Relaxed surfaces of Si17Mn8Ca7O48 (P1)

Miller indices refer to the conventional cell with roughly a = 9.9 Å, b = 10.6 Å, c = 10.7 Å, alpha = 60.3°, beta = 105.4°, gamma = 97.9°. A slab's termination, or an adsorbate's site, needn't be the most stable one. Unless it was free, the lattice is the bulk crystal's, which may come from another functional.

A (010) slab (14 Ca, 16 Mn, 96 O and 34 Si atoms), relaxed in r2SCAN+U with the first 89 atoms held:
160
Lattice="9.9379 0 0 2.891 10.2617 0 0 0 33.4249" pbc="T T F"
O 4.514 3.243 11.985
Si 1.07 3.59 11.979
O 9.732 6.559 12.028
O 7.45 4.183 12.052
O 5.859 8.473 12.052
O 8.848 9.118 12.12
O 8.704 0.787 12.167
O 1.583 1.918 12.182
O 3.025 6.634 12.227
Ca 12.341 8.882 12.569
O 3.785 0.793 13.403
Si 8.057 1.249 13.549
O 6.508 1.659 13.511
Mn 5.869 3.733 13.532
O 5.238 5.814 13.538
Mn 7.254 8.983 13.547
Si 2.282 1.31 13.563
Si 3.706 6.275 13.627
Si 9.341 6.501 13.622
O 7.795 6.888 13.664
O 1.335 0.037 14.114
O 8.954 2.443 14.265
O 10.369 7.624 14.286
O 9.645 5.134 14.473
O 2.83 5.179 14.486
O 3.54 7.745 14.453
O 11.165 10.155 14.543
O 2.116 2.5 14.689
Si 8.762 3.87 15.121
Si 4.445 8.959 15.143
O 7.215 4.295 15.173
O 5.974 8.506 15.247
Si 10.175 9.001 15.233
O 8.648 9.488 15.228
Mn 5.149 1.29 15.28
O 4.567 3.313 15.316
Mn 6.547 6.373 15.316
Si 3.018 3.753 15.357
Ca 10.09 1.315 16.176
Ca 11.371 6.246 16.226
O 9.37 3.471 16.542
O 3.789 9.428 16.515
O 10.77 8.518 16.627
O 6.67 1.609 16.745
O 2.336 4.139 16.746
O 5.079 5.903 16.718
O 8.135 6.877 16.679
O 3.673 0.834 16.773
Ca 7.368 8.964 17.123
Ca 6.175 3.883 17.257
Mn 12.309 8.892 17.897
Si 7.219 1.089 18.136
Si 2.988 1.258 18.138
O 1.437 1.676 18.137
Mn 10.688 3.757 18.134
O 10.13 5.835 18.14
Si 4.435 6.344 18.095
Si 8.568 6.296 18.115
O 2.896 6.831 18.089
O 8.779 0.683 18.189
O 7.513 5.25 18.697
O 5.386 7.561 18.756
O 9.192 10.114 18.763
O 3.888 2.419 18.913
O 4.61 5.023 19.118
O 6.029 10.134 19.11
O 6.925 2.384 19.172
O 8.508 7.657 19.17
Si 3.692 3.824 19.813
Mn 11.409 6.273 19.758
Si 5.212 8.855 19.777
O 3.587 9.192 19.804
Mn 10.157 1.129 19.85
O 9.464 3.194 19.858
O 2.152 4.289 19.861
O 11.016 8.445 19.915
Si 9.397 8.862 19.856
Si 7.949 2.965 20.343
Ca 6.71 6.208 20.683
Ca 5.001 1.234 20.875
Si 12.338 8.784 21.148
O 8.171 1.491 21.197
O 4.298 3.405 21.221
O 5.844 8.436 21.154
O 8.78 9.377 21.221
O 7.287 4.05 21.289
O 10.034 5.98 21.336
O 1.464 1.566 21.396
O 2.913 7.112 21.351
Ca 6.784 4.516 7.365
O 3.568 0.524 7.593
O 7.214 2.364 7.62
O 5.104 5.862 7.614
O 8.178 6.476 7.575
Ca 7.631 9.028 8.211
Si 7.312 1.305 8.807
O 8.771 0.526 8.907
Si 3.094 1.21 8.921
Mn 10.919 3.649 8.924
O 1.571 1.782 9.005
Si 8.818 6.094 8.966
Si 4.523 6.406 8.961
O 3.021 7.003 9.006
O 6.163 0.214 9.139
O 10.343 5.567 9.069
Mn 12.21 8.89 9.108
O 4.054 2.451 9.537
O 7.875 4.839 9.574
O 5.509 7.622 9.634
O 8.554 7.435 9.956
O 4.609 5.131 10.091
O 6.185 10.216 10.077
O 7.261 2.299 10.213
Mn 10.011 1.081 10.516
Si 3.918 3.711 10.598
O 2.266 4.029 10.639
Mn 1.861 6.22 10.611
O 9.694 3.253 10.728
Si 8.048 3.62 10.713
O 11.005 8.274 10.689
Si 5.286 8.95 10.653
O 3.724 9.379 10.656
Si 9.504 8.003 11.2
Ca 5.431 1.056 11.431
Ca 6.492 6.276 11.704
Ca 10.761 3.817 21.794
O 5.147 5.958 22.528
O 3.619 0.756 22.744
Si 3.601 6.395 22.653
O 7.906 6.855 22.685
Mn 7.229 8.919 22.711
Si 2.074 1.238 22.849
Si 7.808 1.487 22.77
Mn 5.693 3.886 22.787
Si 9.463 6.406 22.793
O 6.245 1.832 22.854
O 2.722 5.06 23.004
O 8.812 2.647 23.298
O 8.086 0.124 23.616
O 10.247 7.662 23.586
O 1.298 0.059 23.746
O 1.904 2.675 23.715
O 9.623 5.055 23.774
O 3.469 7.554 23.821
Mn 6.519 6.367 24.16
Mn 4.892 1.316 24.315
Si 2.855 3.961 24.318
Si 10.049 9.155 24.335
O 8.525 9.663 24.306
O 4.323 3.269 24.378
O 7.151 4.495 24.408
O 5.908 8.293 24.353
Si 8.647 3.847 24.479
Si 4.397 8.816 24.486
Ca 9.459 0.714 25.532
O 2.408 4.86 25.536
Ca 2.096 7.114 25.675
O 10.798 9.041 25.736
O 9.085 3.022 25.757
O 3.665 8.995 25.886
